Relaxed structures from a DFT study of these cases:
- tetrakis(dimethylamido)hafnium adsorbed on a full inhibitor layer of acetic acid (bound by AcOH → C2H3O2* + ½ H2; 6.8 per nm²) on bare Co(0001)
- the reaction Hf(NMe2)4 → C8H23HfN4* + H* (by C-H scission; Hf(NMe2)4 = tetrakis(dimethylamido)hafnium) at a full inhibitor layer of acetic acid (bound by AcOH → C2H3O2* + ½ H2; 6.8 per nm²) on bare Co(0001)
- the reaction [C2H3O2]* + Hf(NMe2)4 → NMe2* + [C2H3O2]Hf(NMe2)3* (Hf(NMe2)4 = tetrakis(dimethylamido)hafnium) at a full inhibitor layer of acetic acid (bound by AcOH → C2H3O2* + ½ H2; 6.8 per nm²) on bare Co(0001)
- the reaction Hf(NMe2)4 → Hf(NMe2)3* + NMe2* (Hf(NMe2)4 = tetrakis(dimethylamido)hafnium) at a full inhibitor layer of acetic acid (bound by AcOH → C2H3O2* + ½ H2; 6.8 per nm²) on bare Co(0001)
- tetrakis(dimethylamido)hafnium adsorbed on a full inhibitor layer of acetic acid (bound by AcOH → C2H3O2* + ½ H2; 6.8 per nm²), less one molecule per cell, on bare Co(0001)
- the reaction Hf(NMe2)4 → Hf(NMe2)3* + NMe2* (Hf(NMe2)4 = tetrakis(dimethylamido)hafnium) at a full inhibitor layer of acetic acid (bound by AcOH → C2H3O2* + ½ H2; 6.8 per nm²), less one molecule per cell, on bare Co(0001)
- the reaction Hf(NMe2)4 → C8H23HfN4* + H* (by C-H scission; Hf(NMe2)4 = tetrakis(dimethylamido)hafnium) at a full inhibitor layer of acetic acid (bound by AcOH → C2H3O2* + ½ H2; 6.8 per nm²), less one molecule per cell, on bare Co(0001)
- the reaction [C2H3O2]* + Hf(NMe2)4 → NMe2* + [C2H3O2]Hf(NMe2)3* (Hf(NMe2)4 = tetrakis(dimethylamido)hafnium) at a full inhibitor layer of acetic acid (bound by AcOH → C2H3O2* + ½ H2; 6.8 per nm²), less one molecule per cell, on bare Co(0001)

They can include metastable forms and reference structures, such as a clean host or a free molecule. Learned potentials proposed many of the starting structures, and made any amorphous part.

A slab (C26Co112H51HfN4O18, net moment 202.2 μB), relaxed in r2SCAN+rVV10 with the first 56 atoms held:
212
Lattice="13.0347 0 0 -6.5174 11.2884 0 0 0 30" pbc="T T F"
Co 3.724 0.537 6
Co 10.242 0.537 6
Co -0.466 1.344 6
Co 6.052 1.344 6
Co 1.862 2.15 6
Co 8.38 2.15 6
Co 4.19 2.957 6
Co 10.707 2.957 6
Co 0 3.763 6
Co 6.517 3.763 6
Co 2.328 4.569 6
Co 8.845 4.569 6
Co -1.862 5.375 6
Co 4.655 5.375 6
Co 0.465 6.182 6
Co 6.983 6.182 6
Co -3.724 6.988 6
Co 2.793 6.988 6
Co -1.397 7.794 6
Co 5.121 7.794 6
Co 0.931 8.601 6
Co 7.448 8.601 6
Co -3.259 9.407 6
Co 3.259 9.407 6
Co -0.931 10.213 6
Co 5.586 10.213 6
Co -5.121 11.02 6
Co 1.397 11.02 6
Co 5.121 0.269 8.001
Co 11.638 0.269 8.001
Co 0.931 1.075 8.001
Co 7.448 1.075 8.001
Co 3.259 1.881 8.001
Co 9.776 1.881 8.001
Co -0.931 2.688 8.001
Co 5.586 2.688 8.001
Co 1.397 3.494 8.001
Co 7.914 3.494 8.001
Co 3.724 4.3 8.001
Co 10.242 4.3 8.001
Co -0.465 5.107 8.001
Co 6.052 5.107 8.001
Co 1.862 5.913 8.001
Co 8.38 5.913 8.001
Co -2.328 6.719 8.001
Co 4.19 6.719 8.001
Co 0 7.526 8.001
Co 6.517 7.526 8.001
Co -4.19 8.332 8.001
Co 2.328 8.332 8.001
Co -1.862 9.138 8.001
Co 4.655 9.138 8.001
Co 0.466 9.945 8.001
Co 6.983 9.945 8.001
Co -3.724 10.751 8.001
Co 2.793 10.751 8.001
Co 8.395 2.157 10.045
Co 6.528 3.769 10.042
Co 0.486 6.178 10.001
Co 7.018 6.175 10.034
Co 2.808 6.996 10.038
Co 5.11 7.8 10.045
Co 0.954 8.606 10.04
Co 7.48 8.61 10.023
Co -0.92 10.22 10.047
Co -5.116 11.042 10.019
Co 10.258 0.537 10.079
Co 3.752 0.564 10.053
Co -0.468 1.343 10.085
Co 6.07 1.378 10.098
Co 1.885 2.171 10.122
Co 4.203 2.967 10.087
Co 10.732 2.98 10.062
Co 0.029 3.738 10.062
Co 2.334 4.55 10.08
Co 8.863 4.591 10.08
Co -1.873 5.399 10.054
Co 4.645 5.37 10.074
Co -3.704 6.997 10.133
Co -1.401 7.807 10.069
Co -3.244 9.405 10.052
Co 3.261 9.415 10.1
Co 5.566 10.221 10.067
Co 1.412 11.043 10.082
Co -0.444 5.106 11.88
Co 6.063 5.155 11.945
Co 1.852 5.907 11.95
Co -0.003 7.484 11.893
Co 6.519 7.553 11.868
Co 6.985 9.94 11.889
Co -3.712 10.76 11.913
Co 5.177 0.257 11.989
Co 0.983 1.048 11.999
Co 9.783 1.916 11.957
Co -0.933 2.685 12.02
Co 5.628 2.775 12.029
Co 7.937 3.515 11.959
Co 10.259 4.367 12.026
Co 4.204 6.715 12.042
Co -4.218 8.359 12.049
Co 4.676 9.119 12.034
Co -1.864 9.188 12.013
Co 0.507 9.867 11.952
Co 2.805 10.77 12.035
Co 11.652 0.253 12.088
Co 7.431 1.019 12.066
Co 3.328 1.858 12.063
Co 1.374 3.491 12.129
Co 3.679 4.276 12.053
Co 8.367 5.947 12.075
Co -2.271 6.763 12.099
Co 2.326 8.322 12.066
H 2.772 6.938 13.006
O 1.61 0.116 13.712
O 8.716 2.497 13.688
O 5.323 6.053 13.701
O 6.316 0.537 13.772
O 1.215 9.039 13.854
O -0.93 2.615 13.981
O 10.052 4.246 14.042
O -4.58 8.363 14.03
O 4.864 9.044 14.02
O -1.811 9.292 14.016
O 3.387 1.415 14.097
O 5.865 2.703 14.05
O 3.819 4.45 14.077
O 8.138 6.145 14.067
O -1.92 7.059 14.114
O 2.555 10.816 14.069
O 5.328 11.237 14.065
O 1.213 3.227 14.153
H -0.297 5.353 14.154
C 2.548 0.572 14.466
C 6.06 1.565 14.505
C 9.378 3.293 14.457
C 4.727 5.207 14.465
C 1.834 9.921 14.548
C 0.132 2.781 14.631
C 8.203 7.271 14.618
C -1.823 8.211 14.643
C 5.126 10.127 14.616
H 2.069 5.283 15.033
H 1.581 7.004 15.039
C -0.573 5.37 15.211
H -1.569 5.048 15.479
C 1.64 6.088 15.633
H -3.74 10.196 15.705
C -3.918 11.264 15.841
C 9.287 3.014 15.927
H 6.284 5.077 15.872
C 5.198 5.174 15.886
C 6.037 1.324 15.984
C 1.664 9.838 16.042
H -0.18 1.31 16.101
H 9.495 1.955 16.096
C 0.065 2.373 16.081
N 0.299 5.7 16.101
C 7.918 7.349 16.098
C -1.675 8.263 16.143
C 5.23 10.07 16.122
H 5.521 0.385 16.181
H 6.843 7.498 16.221
H 1.633 0.088 16.331
H 7.063 1.22 16.341
H 8.269 3.223 16.264
H 0.606 9.952 16.278
H 3.381 0.43 16.444
H 4.749 4.342 16.418
H 4.953 6.119 16.379
H -0.628 8.084 16.395
H 1.978 8.853 16.393
H 6.289 10.039 16.396
H 5.55 2.149 16.502
H 9.989 3.633 16.484
H 2.294 6.273 16.497
H -1.959 9.241 16.53
H 4.746 9.174 16.509
H 2.243 10.611 16.544
H 1.003 2.552 16.6
H -0.757 2.893 16.58
H 8.196 6.419 16.595
H -2.276 7.48 16.606
H -4.606 8.197 16.551
H 4.788 10.962 16.566
H 2.828 3.586 17.039
C 2.848 3.439 18.121
Hf 0.321 5.435 18.216
H 2.748 2.36 18.313
H 9.521 4.969 18.376
H 3.837 3.748 18.49
H -2.585 6.463 18.485
H 0.097 9.25 18.725
H 10.618 2.821 18.793
N 1.793 4.185 18.767
N -1.467 4.708 18.831
H 2.452 8.519 18.841
C -2.7 5.467 18.92
N 0.76 7.261 18.985
H -1.188 8.065 18.976
H 2.81 6.816 19.176
H -0.716 2.791 19.275
C -0.172 8.334 19.27
C -1.643 3.363 19.354
C 2.109 7.628 19.384
H -3.025 5.592 19.963
C 1.788 4.02 20.21
H -0.186 8.578 20.342
H -1.951 3.378 20.41
H 1.634 2.972 20.502
H 2.163 7.857 20.458
H 2.727 4.366 20.664
H 0.976 4.604 20.669

A slab (C18Co112H27O18, net moment 202.4 μB), relaxed in r2SCAN+rVV10 with the first 56 atoms held:
175
Lattice="13.0347 0 0 -6.5174 11.2884 0 0 0 25" pbc="T T F"
Co 3.724 0.537 6
Co 10.242 0.537 6
Co -0.466 1.344 6
Co 6.052 1.344 6
Co 1.862 2.15 6
Co 8.38 2.15 6
Co 4.19 2.957 6
Co 10.707 2.957 6
Co 0 3.763 6
Co 6.517 3.763 6
Co 2.328 4.569 6
Co 8.845 4.569 6
Co -1.862 5.375 6
Co 4.655 5.375 6
Co 0.465 6.182 6
Co 6.983 6.182 6
Co -3.724 6.988 6
Co 2.793 6.988 6
Co -1.397 7.794 6
Co 5.121 7.794 6
Co 0.931 8.601 6
Co 7.448 8.601 6
Co -3.259 9.407 6
Co 3.259 9.407 6
Co -0.931 10.213 6
Co 5.586 10.213 6
Co -5.121 11.02 6
Co 1.397 11.02 6
Co 5.121 0.269 8.001
Co 11.638 0.269 8.001
Co 0.931 1.075 8.001
Co 7.448 1.075 8.001
Co 3.259 1.881 8.001
Co 9.776 1.881 8.001
Co -0.931 2.688 8.001
Co 5.586 2.688 8.001
Co 1.397 3.494 8.001
Co 7.914 3.494 8.001
Co 3.724 4.3 8.001
Co 10.242 4.3 8.001
Co -0.465 5.107 8.001
Co 6.052 5.107 8.001
Co 1.862 5.913 8.001
Co 8.38 5.913 8.001
Co -2.328 6.719 8.001
Co 4.19 6.719 8.001
Co 0 7.526 8.001
Co 6.517 7.526 8.001
Co -4.19 8.332 8.001
Co 2.328 8.332 8.001
Co -1.862 9.138 8.001
Co 4.655 9.138 8.001
Co 0.466 9.945 8.001
Co 6.983 9.945 8.001
Co -3.724 10.751 8.001
Co 2.793 10.751 8.001
Co 8.386 2.158 10.046
Co 2.348 4.568 10.028
Co 0.465 6.177 10.018
Co 2.809 7.014 10.045
Co 5.122 7.814 10.034
Co 0.964 8.61 10.019
Co 7.487 8.612 10.028
Co -0.938 10.229 10.034
Co -5.105 11.03 10.03
Co 10.26 0.529 10.072
Co 3.74 0.569 10.073
Co -0.465 1.348 10.073
Co 6.072 1.38 10.108
Co 1.882 2.161 10.067
Co 4.205 2.963 10.08
Co 10.729 2.974 10.07
Co -0.012 3.759 10.074
Co 6.523 3.774 10.055
Co 8.874 4.591 10.073
Co -1.865 5.394 10.081
Co 4.662 5.376 10.064
Co 7.013 6.172 10.05
Co -3.706 7 10.116
Co -1.409 7.818 10.067
Co -3.246 9.411 10.085
Co 3.265 9.423 10.116
Co 5.58 10.226 10.072
Co 1.422 11.063 10.08
Co 9.784 1.885 11.942
Co 1.893 5.949 11.889
Co 0.022 7.53 11.886
Co 6.548 7.555 11.873
Co 0.467 9.917 11.875
Co 6.996 9.943 11.909
Co 5.139 0.265 11.991
Co 0.953 1.079 11.964
Co 5.589 2.78 12.04
Co 1.393 3.538 11.963
Co 7.921 3.523 11.95
Co 3.673 4.315 12.005
Co 10.277 4.31 12.036
Co -0.403 5.128 12.006
Co 6.052 5.158 12.006
Co 4.235 6.743 11.985
Co 4.699 9.115 12.039
Co -3.683 10.776 11.987
Co 11.625 0.255 12.07
Co 7.417 1.035 12.128
Co 3.26 1.905 12.064
Co -0.915 2.624 12.055
Co 8.38 5.919 12.059
Co -2.259 6.721 12.066
Co -4.195 8.342 12.064
Co 2.326 8.314 12.071
Co -1.846 9.169 12.058
Co 2.774 10.734 12.076
O 8.649 2.462 13.62
O -4.84 11.285 13.646
O 0.603 4.525 13.701
O 5.199 6.041 13.728
O 6.206 0.541 13.77
O 11.772 0.039 14.037
O 3.568 4.544 14.003
O 8.147 6.067 14.024
O -1.884 6.829 14.019
O -4.532 8.279 14.031
O 2.004 8.438 14.04
O -1.608 9.056 14.042
O 5.028 9.099 14.003
O 2.45 10.635 14.048
O 3.045 1.7 14.108
O -0.594 2.683 14.071
O 5.717 2.699 14.063
O 10.114 4.091 14.054
C 9.35 3.197 14.438
C 2.261 0.806 14.472
C 5.893 1.553 14.511
C 0.001 3.694 14.485
C 4.401 5.343 14.465
C 8.219 7.184 14.6
C -1.697 7.932 14.608
C 2.099 9.561 14.612
C 5.171 10.207 14.6
C 1.921 0.622 15.915
C 9.174 2.895 15.89
C 0.029 4.027 15.942
C 4.517 5.545 15.942
H 0.851 0.808 16.03
C 5.745 1.273 15.974
H 9.325 1.825 16.044
H 5.097 0.404 16.098
H -0.648 4.874 16.084
C 7.893 7.234 16.067
C -1.529 7.874 16.104
C 1.706 9.638 16.062
H 0.63 9.829 16.091
C 5.269 10.16 16.102
H 8.144 3.133 16.17
H 1.031 4.343 16.231
H 4.387 6.607 16.165
H 6.818 7.412 16.155
H -4.412 10.872 16.197
H 5.525 5.261 16.251
H -0.495 7.592 16.319
H 6.721 1.013 16.389
H 6.287 9.872 16.373
H 2.493 1.303 16.541
H 5.334 2.136 16.492
H -0.311 3.186 16.542
H 9.866 3.477 16.492
H 3.779 4.949 16.473
H 8.127 6.285 16.547
H -2.18 7.108 16.525
H 4.594 9.403 16.5
H 5.05 11.135 16.534
H -4.617 8.054 16.555
H 1.901 8.695 16.57
H -1.73 8.842 16.559
H 2.215 10.461 16.561
